Hexagonal V3As2Se3 from first principles

The formula and the starting structure were drawn at random, so another structure may well be more stable.

The geometry is from PBEsol (Quantum ESPRESSO, 40 Ry cutoff) under symmetry constraints. Single-point runs followed with PBE (VASP). Values from the machine-learned potential SevenNet-0 follow a separate relaxation.

Computing times, on virtual CPUs of a shared server
Method | k-points | One run
PBEsol (Quantum ESPRESSO) | 6×6×11 | 2 min on 8 CPUs
PBE (VASP) | 6×6×11 | not given
SevenNet-0 | n/a | under 1 s on 1 CPU
One run is the wall time to compute the 8-atom cell from scratch, at fixed geometry with those k-points, plus any analysis of its bands, orbitals and charges, which differs between methods.

The density of states is a broadened average over interpolated bands, and can be 20% or more from the value at the Fermi level itself. The spins were started parallel, and another order may lie lower.

data_V3As2Se3
_symmetry_space_group_name_H-M 'P-62m'
_symmetry_Int_Tables_number 189
_cell_length_a 7.016
_cell_length_b 7.016
_cell_length_c 3.205
_cell_angle_alpha 90
_cell_angle_beta 90
_cell_angle_gamma 120
loop_
_atom_site_label
_atom_site_fract_x
_atom_site_fract_y
_atom_site_fract_z
V1 0 0.3966 0.5
As1 0.3333 0.6667 0
Se1 0 0.7409 0.5

Property | PBEsol | SevenNet-0 | PBE
Formation energy (eV/atom) | −0.286 | −0.223 | n/a
Spin moment per atom (μB) | 0.40 | n/a | 0.43
Volume per atom (Å³) | 17.08 | 18.36 | n/a
Density of states at E_F (states/eV per atom) | 0.76 | n/a | 0.67

It has no band gap in PBEsol, and the states at the Fermi level are mainly V d.

At 0 K, SevenNet-0 finds it unstable, with imaginary vibration at the zone centre (down to 109i cm⁻¹).